Relaxed surfaces of TiAs (P63/mmc)

Miller indices refer to the conventional cell with roughly a = 3.6 Å, c = 12.0 Å. A slab's termination, or an adsorbate's site, needn't be the most stable one. Unless it was free, the lattice is the bulk crystal's, which may come from another functional.

A (10-10) slab (12 As and 12 Ti atoms), relaxed in r2SCAN:
24
Lattice="3.6428 0 0 0 12.0261 0 0 0 25.2159" pbc="T T F"
As 1.821 3.007 7.452
Ti 0 1.562 8.612
Ti 0 4.451 8.612
As 1.821 6.094 9.333
As 1.821 11.946 9.333
Ti 0 7.331 10.594
Ti 0 10.708 10.594
As 0 3.007 10.655
As 1.821 9.02 11.449
Ti 1.821 1.407 11.613
Ti 1.821 4.606 11.613
As 0 0 12.608
As 0 6.013 12.608
Ti 1.821 7.42 13.602
Ti 1.821 10.619 13.602
As 1.821 3.007 13.767
Ti 0 1.318 14.622
Ti 0 4.695 14.622
As 0 9.02 14.561
As 1.821 0.081 15.883
As 1.821 5.933 15.883
Ti 0 7.575 16.604
Ti 0 10.464 16.604
As 1.821 9.02 17.764

A (10-10) slab with H added as an adsorbate (24 As, 1 H and 24 Ti atoms), relaxed in r2SCAN with the first 26 atoms held:
49
Lattice="7.2856 0 0 0 12.0261 0 0 0 25.2159" pbc="T T F"
As 1.821 3.007 6.202
As 5.464 3.007 6.202
Ti 0 1.562 7.362
Ti 3.643 1.562 7.362
Ti 0 4.451 7.362
Ti 3.643 4.451 7.362
As 1.821 6.094 8.083
As 5.464 6.094 8.083
As 1.821 11.946 8.083
As 5.464 11.946 8.083
Ti 0 7.331 9.344
Ti 3.643 7.331 9.344
Ti 0 10.708 9.344
Ti 3.643 10.708 9.344
As 0 3.007 9.405
As 3.643 3.007 9.405
As 1.821 9.02 10.199
As 5.464 9.02 10.199
Ti 1.821 1.407 10.363
Ti 5.464 1.407 10.363
Ti 1.821 4.606 10.363
Ti 5.464 4.606 10.363
As 0 0 11.358
As 3.643 0 11.358
As 0 6.013 11.358
As 3.643 6.013 11.358
As 1.776 3.007 12.443
As 5.509 3.006 12.443
Ti 1.832 7.414 12.357
Ti 5.454 7.414 12.356
Ti 1.832 10.625 12.356
Ti 5.454 10.625 12.357
As 0 9.02 13.301
As 3.643 9.02 13.311
Ti 0 1.322 13.365
Ti 3.642 1.461 13.429
Ti 3.643 4.553 13.429
Ti -0.001 4.691 13.365
H 3.644 3.007 14.549
As 1.826 0.104 14.632
As 5.459 0.105 14.633
As 1.826 5.908 14.632
As 5.459 5.909 14.632
Ti 0 7.556 15.329
Ti 3.642 7.56 15.342
Ti 3.643 10.479 15.342
Ti 7.285 10.483 15.329
As 1.817 9.02 16.485
As 5.468 9.019 16.485
